Relaxed structures: Nb5SiAs2

One point defect at a time was put into Nb5SiAs2: Si vacancy; Nb-on-As antisite. The perfect cell has 32 atoms. Its lattice was held, and the atoms relaxed.

Nb5SiAs2 (started in C2/c), relaxed in r2SCAN+D3(BJ)-ATM:
{"group": "I4/mcm", "cell": {"a": 10.05, "c": 5.102}, "sites": [["As", "8h", 0.1658, 0.3342, 0.5], ["Nb", "4b", 0, 0.5, 0.25], ["Nb", "16k", 0.0755, 0.2175, 0], ["Si", "4a", 0, 0, 0.25]]}

A neutral Si vacancy in Nb5SiAs2 (C2/c), 32-atom cell, relaxed in r2SCAN:
{"group": "C2", "cell": {"a": 11.308, "b": 10.08, "c": 10.247, "beta": 116.94}, "sites": [["As", "4c", 0.1648, 0.6648, 0.9572], ["As", "4c", 0.1651, 0.3344, 0.2054], ["As", "4c", 0.1658, 0.3349, 0.7102], ["As", "4c", 0.1659, 0.6659, "11/24"], ["Nb", "2a", 0, 0.5001, 0], ["Nb", "2b", 0, 0.4996, 0.5], ["Nb", "4c", 0.0005, 0.5001, 0.2502], ["Nb", "4c", 0.074, 0.785, 0.1575], ["Nb", "4c", 0.0753, 0.2169, 0.4137], ["Nb", "4c", 0.0754, 0.2159, 0.9168], ["Nb", "4c", 0.0765, 0.7822, 0.6619], ["Nb", "4c", 0.2151, 0.0742, 0.228], ["Nb", "4c", 0.2163, 0.9245, 0.9866], ["Nb", "4c", 0.2167, 0.9248, 0.4844], ["Nb", "4c", 0.2176, 0.0767, 0.7323], ["Si", "2b", 0, 0.9996, 0.5], ["Si", "4c", 0.0007, 0.9999, 0.7549]]}

A neutral Si vacancy in Nb5SiAs2 (C2/c), 32-atom cell, relaxed in PBEsol (doubtful: it relaxed to a cell whose proportions differ from the given one's by over 8%):
{"group": "C2", "cell": {"a": 11.224, "b": 9.998, "c": 10.201, "beta": 117.03}, "sites": [["As", "4c", 0.1652, 0.6652, 0.9572], ["As", "4c", 0.1653, 0.3341, 0.2056], ["As", "4c", 0.166, 0.3346, 0.7104], ["As", "4c", 0.1661, 0.6662, 0.4585], ["Nb", "2a", 0, 0.5003, 0], ["Nb", "2b", 0, 0.4995, 0.5], ["Nb", "4c", 0.0007, 0.5001, 0.2502], ["Nb", "4c", 0.0743, 0.784, 0.1577], ["Nb", "4c", 0.0754, 0.217, 0.9166], ["Nb", "4c", 0.0754, 0.2178, 0.4133], ["Nb", "4c", 0.0763, 0.7812, 0.6625], ["Nb", "4c", 0.2163, 0.0743, 0.2288], ["Nb", "4c", 0.2174, 0.9245, 0.987], ["Nb", "4c", 0.2177, 0.9248, 0.4845], ["Nb", "4c", 0.2185, 0.0765, 0.7333], ["Si", "2b", 0, 0.9996, 0.5], ["Si", "4c", 0.0006, 0.9999, 0.7557]]}

A neutral Nb-on-As antisite in Nb5SiAs2 (C2/c), 32-atom cell, relaxed in r2SCAN:
32
Lattice="-5.0401 5.0401 2.5617 5.0401 5.0401 2.5617 0 0 -10.247" pbc="T T T"
As -1.719 3.329 -7.853
Nb 0.743 2.208 -7.642
Nb 2.872 4.239 -7.649
Si 0.002 0.004 -6.403
Nb -0.03 5.006 -6.419
Si 5.031 5.043 -6.378
Nb -0.752 2.186 -5.118
As 1.663 3.36 -5.131
Nb -2.859 4.289 -5.124
Nb 2.814 5.771 -5.088
As -1.675 6.696 -5.138
Nb 0.725 7.855 -5.083
Nb -0.016 5.02 -3.846
Nb 0.754 2.189 -2.604
Nb 2.849 4.287 -2.59
Nb -2.837 5.789 -2.609
As 1.674 6.719 -2.576
Nb -0.758 7.888 -2.538
As -1.687 3.343 -2.407
Si -5.033 5.036 -1.306
Nb 0.015 5.051 -1.277
Nb -0.655 2.182 -0.003
As 1.68 3.385 0.014
Nb -2.849 4.392 -0.004
Nb 2.834 5.784 -0.028
As -1.657 6.729 0.009
Nb 0.752 7.875 -0.028
Nb 0 5.049 1.287
Nb -0.797 7.915 2.532
Nb -2.845 5.785 2.608
Nb 1.771 6.813 2.574
Si -0.008 10.067 3.842

A neutral Nb-on-As antisite in Nb5SiAs2 (C2/c), 32-atom cell, relaxed in PBEsol (doubtful: it relaxed to a cell whose proportions differ from the given one's by over 8%):
32
Lattice="-4.9988 4.9988 2.5503 4.9988 4.9988 2.5503 0 0 -10.2011" pbc="T T T"
As -1.703 3.305 -7.791
Nb 0.739 2.195 -7.616
Nb 2.833 4.203 -7.618
Si 0.002 0.004 -6.375
Nb -0.026 4.967 -6.39
Si 4.988 5 -6.352
Nb -0.748 2.181 -5.095
As 1.652 3.33 -5.107
Nb -2.822 4.249 -5.102
Nb 2.787 5.729 -5.065
As -1.662 6.642 -5.115
Nb 0.723 7.786 -5.061
Nb -0.013 4.98 -3.83
Nb 0.751 2.18 -2.583
Nb 2.816 4.251 -2.576
Nb -2.805 5.744 -2.592
As 1.661 6.663 -2.563
Nb -0.754 7.812 -2.53
As -1.672 3.318 -2.419
Si -4.992 4.995 -1.298
Nb 0.012 5.009 -1.271
Nb -0.659 2.171 -0.001
As 1.667 3.356 0.012
Nb -2.819 4.349 -0.003
Nb 2.805 5.74 -0.029
As -1.646 6.677 0.009
Nb 0.749 7.806 -0.031
Nb -0.003 5.005 1.283
Nb -0.79 7.835 2.523
Nb -2.815 5.741 2.591
Nb 1.752 6.754 2.56
Si -0.01 9.983 3.826

A neutral Nb-on-As antisite in Nb5SiAs2 (C2/c), 32-atom cell, relaxed in r2SCAN+D3(BJ)-ATM:
32
Lattice="-5.0252 5.0252 2.5509 5.0252 5.0252 2.5509 0 0 -10.2038" pbc="T T T"
As -1.714 3.319 -7.812
Nb 0.742 2.202 -7.611
Nb 2.862 4.225 -7.617
Si 0.002 0.005 -6.376
Nb -0.029 4.991 -6.392
Si 5.015 5.028 -6.352
Nb -0.751 2.181 -5.096
As 1.659 3.35 -5.108
Nb -2.849 4.274 -5.103
Nb 2.805 5.755 -5.066
As -1.67 6.677 -5.118
Nb 0.724 7.832 -5.061
Nb -0.017 5.006 -3.83
Nb 0.754 2.183 -2.592
Nb 2.839 4.273 -2.579
Nb -2.827 5.774 -2.597
As 1.669 6.698 -2.564
Nb -0.757 7.863 -2.528
As -1.682 3.334 -2.401
Si -5.018 5.021 -1.3
Nb 0.014 5.036 -1.272
Nb -0.655 2.176 -0.002
As 1.675 3.375 0.014
Nb -2.841 4.376 -0.003
Nb 2.825 5.768 -0.03
As -1.653 6.709 0.01
Nb 0.75 7.852 -0.03
Nb -0.001 5.034 1.283
Nb -0.796 7.891 2.521
Nb -2.836 5.77 2.594
Nb 1.768 6.791 2.56
Si -0.009 10.037 3.826
